Relaxed structures: R-3m Bi2Te3(0001) on P63mc ZnS(0001)A [4H polytype]

3 cells of Bi2Te3(0001) on 4 of ZnS(0001)A, with [1-100] along [11-20]; the film is strained by −0.2% and −0.2% in the plane and +0.4% along its normal. The learned potential PET-MAD placed the film on the substrate, for up to three pairs of terminations. DFT then relaxed up to 6 Å on each side of the interface, with the rest of the substrate held and the rest of the film rigid, and the same atoms of each slab alone.

The strained slab of R-3m Bi2Te3(0001) alone (18 Bi and 27 Te atoms), relaxed in r2SCAN+rVV10:
45
Lattice="7.5918 0 0 -3.7959 6.5747 0 0 0 43.2" pbc="T T F"
Te 3.184 0.48 7.257
Te -0.612 2.672 7.257
Te 3.184 4.863 7.257
Bi 5.715 0.483 8.97
Bi 1.919 2.674 8.97
Bi -1.877 4.866 8.97
Te 0.654 0.483 11.04
Te 4.45 2.674 11.04
Te 0.654 4.866 11.04
Bi 3.182 0.482 13.079
Bi -0.614 2.674 13.079
Bi 3.182 4.865 13.079
Te 5.713 0.482 14.805
Te 1.917 2.674 14.805
Te -1.879 4.865 14.805
Te 0.652 0.482 17.828
Te 4.447 2.674 17.828
Te 0.652 4.865 17.828
Bi 3.182 0.482 19.554
Bi -0.614 2.674 19.554
Bi 3.182 4.865 19.554
Te 5.713 0.482 21.6
Te 1.917 2.674 21.6
Te -1.879 4.865 21.6
Bi 0.652 0.482 23.646
Bi 4.447 2.674 23.646
Bi 0.652 4.865 23.646
Te 3.182 0.482 25.371
Te -0.614 2.674 25.371
Te 3.182 4.865 25.371
Te 5.713 0.482 28.395
Te 1.917 2.674 28.395
Te -1.879 4.865 28.395
Bi 0.651 0.482 30.12
Bi 4.447 2.674 30.12
Bi 0.651 4.865 30.12
Te 3.184 0.485 32.161
Te -0.612 2.676 32.161
Te 3.184 4.868 32.161
Bi 5.715 0.485 34.23
Bi 1.919 2.676 34.23
Bi -1.877 4.868 34.23
Te 0.655 0.486 35.943
Te 4.451 2.678 35.943
Te 0.655 4.869 35.943

The interface (18 Bi, 32 S, 27 Te and 32 Zn atoms), relaxed in r2SCAN+rVV10:
109
Lattice="7.5918 0 0 -3.7959 6.5747 0 0 0 67.2" pbc="T T F"
S -1.9 3.336 6.554
S -3.764 6.56 6.552
S -0.039 6.561 6.555
Zn -1.901 5.486 7.441
Zn -0.384 1.977 7.483
Zn 4.178 1.977 7.483
Zn 1.894 5.923 7.485
S 0.001 2.197 9.754
S 3.793 2.196 9.755
S -1.899 5.483 9.795
S 1.897 5.48 9.756
Zn -1.899 3.304 10.547
Zn 1.897 3.291 10.532
Zn -3.784 6.572 10.547
Zn -0.013 6.571 10.547
S 0 0 12.871
S 3.796 0 12.871
S -1.898 3.287 12.871
S 1.898 3.287 12.871
Zn 1.898 1.096 13.65
Zn 5.694 1.096 13.65
Zn 0 4.383 13.65
Zn 3.796 4.383 13.65
S 1.898 1.096 15.98
S 5.694 1.096 15.98
S 0 4.383 15.98
S 3.796 4.383 15.98
Zn 0 0 16.76
Zn 3.796 0 16.76
Zn -1.898 3.287 16.76
Zn 1.898 3.287 16.76
S 0 0 19.083
S 3.796 0 19.083
S -1.898 3.287 19.083
S 1.898 3.287 19.083
Zn 0 2.192 19.862
Zn 3.796 2.192 19.862
Zn -1.898 5.479 19.862
Zn 1.898 5.479 19.862
S 0 2.192 22.193
S 3.796 2.192 22.193
S -1.898 5.479 22.193
S 1.898 5.479 22.193
Zn 0 0 22.972
Zn 3.796 0 22.972
Zn -1.898 3.287 22.972
Zn 1.898 3.287 22.972
S 3.721 0.03 25.296
S 7.559 0.004 25.303
S 1.835 3.297 25.289
S 5.67 3.259 25.297
Zn 3.759 4.366 26.007
Zn 1.835 1.128 26.135
Zn 5.639 1.057 26.093
Zn -0.052 4.422 26.067
S 3.733 4.342 28.318
S 5.587 0.995 28.436
S -0.101 4.446 28.385
S 1.785 1.181 28.49
Zn 5.602 3.231 29.06
Zn 3.74 6.526 29.153
Zn 3.628 0.014 29.325
Zn 1.811 3.396 29.264
Te -1.026 2.973 31.482
S 1.905 4.15 31.472
Te 3.96 5.576 31.678
Te 3.573 0.38 32.006
Bi 6.568 0.946 33.592
Bi 1.934 2.366 33.623
Bi -1.303 4.815 33.923
Te 1.181 4.794 35.636
Te 4.922 2.617 35.844
Te 1.223 0.341 35.924
Bi 3.713 0.382 37.862
Bi -0.083 2.574 37.862
Bi 3.713 4.765 37.862
Te 6.244 0.382 39.588
Te 2.448 2.574 39.588
Te -1.348 4.765 39.588
Te 1.183 0.382 42.612
Te 4.978 2.574 42.612
Te 1.182 4.765 42.612
Bi 3.713 0.382 44.337
Bi -0.083 2.574 44.337
Bi 3.713 4.765 44.337
Te 6.244 0.382 46.383
Te 2.448 2.574 46.383
Te -1.348 4.765 46.383
Bi 1.183 0.382 48.429
Bi 4.978 2.574 48.429
Bi 1.182 4.765 48.429
Te 3.713 0.382 50.155
Te -0.083 2.574 50.155
Te 3.713 4.765 50.155
Te 6.244 0.382 53.178
Te 2.448 2.574 53.178
Te -1.348 4.765 53.178
Bi 1.182 0.382 54.904
Bi 4.978 2.574 54.904
Bi 1.182 4.765 54.904
Te 3.715 0.385 56.944
Te -0.081 2.576 56.944
Te 3.715 4.768 56.944
Bi 6.246 0.385 59.014
Bi 2.45 2.576 59.014
Bi -1.346 4.768 59.014
Te 1.186 0.386 60.726
Te 4.982 2.578 60.726
Te 1.186 4.769 60.726
